Relaxed structures: Fm-3m Rb2Se(111) on P4/mmm Ca3BN3(110)

3 cells of Rb2Se(111) on 2 of Ca3BN3(110), with [11-2] along [1-1-1]; the film is strained by +2.4% and −4.5% in the plane and +1.1% along its normal. The learned potential PET-MAD placed the film on the substrate, for up to three pairs of terminations. DFT then relaxed up to 6 Å on each side of the interface, with the rest of the substrate held and the rest of the film rigid, and the same atoms of each slab alone.

The interface (18 B, 54 Ca, 54 N, 24 Rb and 12 Se atoms), relaxed in r2SCAN+rVV10:
162
Lattice="5.0128 8.0988 0 -5.0128 8.0988 0 0 0 51.84" pbc="T T F"
B 0 4.04 6.542
Ca -2.504 5.897 6.535
Ca 2.509 5.897 6.535
Ca -2.505 10.293 6.534
Ca 2.508 10.293 6.534
B 0 12.139 6.542
N -0.005 2.688 6.59
N 0.003 5.391 6.598
N -2.51 8.093 6.645
N 2.503 8.093 6.645
N -0.005 10.787 6.59
N 0.003 13.49 6.598
Ca -5.01 8.097 6.671
Ca 0.003 8.097 6.671
Ca 0 2.271 9.046
B -2.506 4.05 9.05
B 2.507 4.05 9.05
Ca 0.002 5.825 9.047
Ca 0 10.369 9.046
Ca 0.002 13.924 9.047
N -2.504 5.395 9.06
N 2.509 5.395 9.06
N -5.013 8.097 9.058
Ca -2.506 8.096 9.092
N 0 8.097 9.058
Ca 2.507 8.096 9.092
N -2.509 10.804 9.056
N 2.504 10.804 9.056
Ca 0 0 11.557
N 0 2.703 11.557
B 0 4.049 11.557
N 0 5.396 11.557
Ca -2.506 5.848 11.557
Ca 2.506 5.848 11.557
N -2.506 8.099 11.557
Ca 0 8.099 11.557
N 2.506 8.099 11.557
Ca -2.506 10.349 11.557
Ca 2.506 10.349 11.557
N 0 10.802 11.557
B 0 12.148 11.557
N 0 13.494 11.557
N 0 0 14.063
Ca 0 2.25 14.063
B -2.506 4.049 14.063
B 2.506 4.049 14.063
N -2.506 5.396 14.063
N 2.506 5.396 14.063
Ca 0 5.848 14.063
Ca -2.506 8.099 14.063
N 0 8.099 14.063
Ca 2.506 8.099 14.063
Ca 0 10.349 14.063
N -2.506 10.802 14.063
N 2.506 10.802 14.063
Ca 0 13.947 14.063
Ca 0 0 16.569
N 0 2.703 16.569
B 0 4.049 16.569
N 0 5.396 16.569
Ca -2.506 5.848 16.569
Ca 2.506 5.848 16.569
N -2.506 8.099 16.569
Ca 0 8.099 16.569
N 2.506 8.099 16.569
Ca -2.506 10.349 16.569
Ca 2.506 10.349 16.569
N 0 10.802 16.569
B 0 12.148 16.569
N 0 13.494 16.569
N 0 0 19.076
Ca 0 2.25 19.076
B -2.506 4.049 19.076
B 2.506 4.049 19.076
N -2.506 5.396 19.076
N 2.506 5.396 19.076
Ca 0 5.848 19.076
Ca -2.506 8.099 19.076
N 0 8.099 19.076
Ca 2.506 8.099 19.076
Ca 0 10.349 19.076
N -2.506 10.802 19.076
N 2.506 10.802 19.076
Ca 0 13.947 19.076
Ca 0 0 21.582
N 0 2.703 21.582
B 0 4.049 21.582
N 0 5.396 21.582
Ca -2.506 5.848 21.582
Ca 2.506 5.848 21.582
N -2.506 8.099 21.582
Ca 0 8.099 21.582
N 2.506 8.099 21.582
Ca -2.506 10.349 21.582
Ca 2.506 10.349 21.582
N 0 10.802 21.582
B 0 12.148 21.582
N 0 13.494 21.582
Ca -2.51 8.103 24.049
Ca 2.504 8.094 24.049
Ca -0.027 2.274 24.109
B -2.498 4.049 24.11
B 2.505 4.05 24.086
N -2.498 5.399 24.083
N 2.506 5.397 24.09
Ca -0.028 5.825 24.109
N -0.005 8.107 24.071
N 5.008 8.091 24.072
Ca 0.034 10.381 24.057
N -2.507 10.802 24.089
N 2.514 10.798 24.085
Ca 0.035 13.916 24.058
Ca -0.012 8.17 26.352
Ca -0.012 16.128 26.353
N 2.493 7.995 26.511
N -2.519 8.205 26.51
N 0.049 10.801 26.512
B 0.055 12.149 26.486
N 0.05 13.498 26.513
N -0.031 2.695 26.596
B -0.042 4.051 26.645
N -0.031 5.407 26.597
Ca 2.527 5.789 26.605
Ca -2.485 10.41 26.603
Ca -2.491 6.02 26.866
Ca 2.522 10.183 26.859
Rb 0.599 1.305 29.247
Rb 0.603 6.808 29.245
Rb 0.485 12.152 29.352
Se 2.312 4.055 29.865
Se -2.693 6.644 30.166
Se 2.321 9.564 30.169
Rb -0.916 4.055 31.246
Rb 3.989 6.766 31.215
Rb -1.025 9.441 31.213
Rb 2.228 4.056 33.53
Rb -2.785 6.756 33.53
Rb 2.228 9.455 33.53
Se -1.076 4.057 34.715
Se 3.937 6.757 34.715
Se -1.076 9.456 34.715
Rb 0.637 1.355 35.905
Rb 0.637 6.754 35.905
Rb 0.637 12.153 35.905
Rb -1.114 4.056 38.194
Rb 3.899 6.756 38.194
Rb -1.114 9.455 38.194
Se 0.595 1.358 39.379
Se 0.595 6.757 39.379
Se 0.595 12.156 39.379
Rb 2.308 4.054 40.569
Rb -2.705 6.754 40.569
Rb 2.308 9.453 40.569
Rb 0.512 1.36 42.836
Rb 0.512 6.759 42.836
Rb 0.512 12.159 42.836
Se 2.221 4.066 44.078
Se -2.792 6.766 44.078
Se 2.221 9.466 44.078
Rb -1.106 4.058 45.32
Rb 3.906 6.758 45.32
Rb -1.106 9.457 45.32

The strained slab of Fm-3m Rb2Se(111) alone (24 Rb and 12 Se atoms), relaxed in r2SCAN+rVV10:
36
Lattice="5.0128 8.0988 0 -5.0128 8.0988 0 0 0 30.24" pbc="T T F"
Rb 0.612 1.359 6.85
Rb 0.612 6.758 6.85
Rb 0.612 12.158 6.85
Se 2.297 4.056 8.089
Se -2.716 6.755 8.089
Se 2.297 9.455 8.089
Rb -1.001 4.054 9.329
Rb 4.012 6.754 9.329
Rb -1.001 9.454 9.329
Rb 2.229 4.056 11.6
Rb -2.784 6.756 11.6
Rb 2.229 9.455 11.6
Se -1.075 4.057 12.785
Se 3.938 6.757 12.785
Se -1.075 9.456 12.785
Rb 0.638 1.354 13.975
Rb 0.638 6.754 13.975
Rb 0.638 12.153 13.975
Rb -1.113 4.056 16.265
Rb 3.9 6.756 16.265
Rb -1.113 9.455 16.265
Se 0.596 1.358 17.45
Se 0.596 6.757 17.45
Se 0.596 12.156 17.45
Rb 2.309 4.054 18.64
Rb -2.704 6.754 18.64
Rb 2.309 9.453 18.64
Rb 0.513 1.36 20.907
Rb 0.513 6.759 20.907
Rb 0.513 12.158 20.907
Se 2.222 4.066 22.148
Se -2.791 6.766 22.148
Se 2.222 9.465 22.148
Rb -1.105 4.058 23.39
Rb 3.907 6.758 23.39
Rb -1.105 9.457 23.39
